Relaxed structures from a DFT study of the aqueous cleavage of the Si-O bond of Si(C2H5)(OH)2-OSiH3 (a cluster model of a low-k film or a silane's monolayer) by water (helped by H3PO4); 3 further explicit waters

They can include metastable forms and fragments. Learned potentials proposed many of the starting structures.

The reactants' complex (2 C, 21 H, 11 O, 1 P and 2 Si atoms, singlet), relaxed in B3LYP-D4 in a continuum of water:
37
pbc="F F F"
C -1.087 1.485 -2.148
C 0.178 0.61 -2.112
Si 1.259 0.9 -0.645
O 2.367 -0.328 -0.593
O 0.464 0.86 0.798
O 2.021 2.341 -0.769
Si 2.436 3.773 -0.069
O 1.244 -2.826 -0.838
O -1.235 -3.561 1.956
P -1.404 -2.106 1.397
O -1.203 -2.12 -0.166
O -0.185 -1.322 2.01
O -2.745 -1.565 1.729
O 1.045 -4.587 1.276
O -3.564 0.914 0.934
O -1.439 2.528 1.417
H -1.752 1.261 -1.3
H -1.66 1.318 -3.073
H -0.841 2.559 -2.1
H 0.793 0.783 -3.013
H -0.096 -0.458 -2.131
H 3.071 -0.304 0.074
H -0.245 1.547 1.012
H 3.836 3.7 0.412
H 1.533 4.063 1.07
H 2.317 4.841 -1.089
H 1.391 -3.171 -1.732
H -0.287 -2.403 -0.484
H -0.335 -3.996 1.744
H 1.755 -1.983 -0.781
H 0.066 -0.456 1.542
H 1.278 -3.992 0.524
H 1.739 -4.449 1.94
H -3.71 0.862 -0.022
H -3.268 0.006 1.195
H -2.252 1.989 1.223
H -1.483 3.285 0.813

The products' complex (2 C, 21 H, 11 O, 1 P and 2 Si atoms, singlet), relaxed in B3LYP-D4 in a continuum of water:
37
pbc="F F F"
C -2.081 -0.66 3.11
C -1.385 -1.53 2.051
Si 0.182 -0.834 1.359
O 0.042 0.766 0.98
O 1.467 -0.815 2.4
O -1.959 1.484 -0.596
Si -3.52 0.937 -0.703
O 3.848 0.072 1.179
O 1.512 2.055 -0.831
P 1.267 1.538 -2.315
O -0.176 1.133 -2.497
O 1.616 2.827 -3.195
O 2.304 0.512 -2.698
O 3.026 -1.129 -0.955
O -0.782 -1.493 -2.134
O 0.682 -1.703 0.043
H -1.424 -0.468 3.974
H -2.993 -1.147 3.489
H -2.374 0.317 2.695
H -1.151 -2.531 2.457
H -2.061 -1.711 1.197
H -0.797 1.05 0.525
H 1.704 -1.631 2.867
H -4.227 1.455 0.489
H -3.574 -0.546 -0.704
H -4.162 1.443 -1.941
H 3.449 -0.611 -0.181
H 3.061 -0.144 1.73
H 1.026 1.546 -0.12
H -1.333 1.386 -1.375
H 0.976 3.555 -3.11
H 2.139 -1.445 -0.577
H 2.764 -0.434 -1.7
H -0.449 -2.029 -2.869
H -0.558 -0.556 -2.367
H 0.097 -1.7 -0.778
H 3.844 1.039 1.1

An intermediate (2 C, 21 H, 11 O, 1 P and 2 Si atoms, singlet), relaxed in B3LYP-D4 in a continuum of water:
37
pbc="F F F"
C 2.65 2.571 0.339
C 1.557 2.405 -0.73
Si 0.275 1.127 -0.286
O -0.797 0.53 -1.364
O 0.263 0.551 1.287
O 1.563 -0.355 -0.712
Si 2.636 -0.525 -2
O 1.138 -2.482 0.556
O -3.364 -2.818 2.163
P -2.484 -1.879 1.205
O -1.491 -2.715 0.432
O -1.716 -0.973 2.273
O -3.455 -1.067 0.402
O -0.989 -2.024 -2.149
O -3.401 1.574 0.494
O -1.028 2.385 0.187
H 2.225 2.91 1.297
H 3.401 3.314 0.026
H 3.179 1.625 0.532
H 2.012 2.147 -1.702
H 1.049 3.368 -0.901
H -0.722 -0.399 -1.702
H 1.033 0.035 1.57
H 2.919 -1.971 -2.122
H 3.874 0.231 -1.713
H 1.987 -0.004 -3.222
H 1.435 -2.411 1.476
H 0.144 -2.591 0.595
H -2.85 -3.484 2.651
H 1.388 -1.238 -0.171
H -1.005 -0.387 1.892
H -0.229 -2.544 -2.45
H -1.193 -2.362 -1.24
H -3.432 0.573 0.486
H -3.763 1.84 1.354
H -2.003 2.047 0.342
H -0.807 2.998 0.907

An intermediate (2 C, 21 H, 11 O, 1 P and 2 Si atoms, singlet), relaxed in B3LYP-D4 in a continuum of water:
37
pbc="F F F"
C 2.196 2.527 0.742
C 1.633 1.933 -0.561
Si 0.64 0.375 -0.27
O -0.394 -0.217 -1.469
O 0.352 -0.237 1.283
O 1.878 -0.819 -0.593
Si 3.444 -0.869 -1.084
O 0.815 -3.308 -0.138
O -1.885 -1.569 1.707
P -2.635 -2.226 0.474
O -1.742 -3.404 -0.044
O -2.712 -1.134 -0.662
O -3.986 -2.679 0.859
O -2.702 1.125 2.125
O -2.317 2.423 -1.885
O -0.891 1.544 0.197
H 2.865 1.817 1.254
H 1.389 2.784 1.446
H 2.774 3.444 0.548
H 2.459 1.726 -1.263
H 0.993 2.675 -1.063
H 0.022 -0.884 -2.037
H 1.044 -0.853 1.568
H 3.888 -2.283 -1.035
H 4.314 -0.058 -0.196
H 3.59 -0.367 -2.474
H 1.18 -3.588 0.715
H -0.722 -3.296 -0.072
H -1.011 -1.096 1.529
H 1.21 -2.418 -0.309
H -1.834 -0.78 -1.011
H -2.451 1.508 2.98
H -2.63 0.159 2.247
H -2.95 3.123 -1.658
H -2.865 1.696 -2.221
H -1.432 1.885 -0.568
H -1.527 1.342 0.939
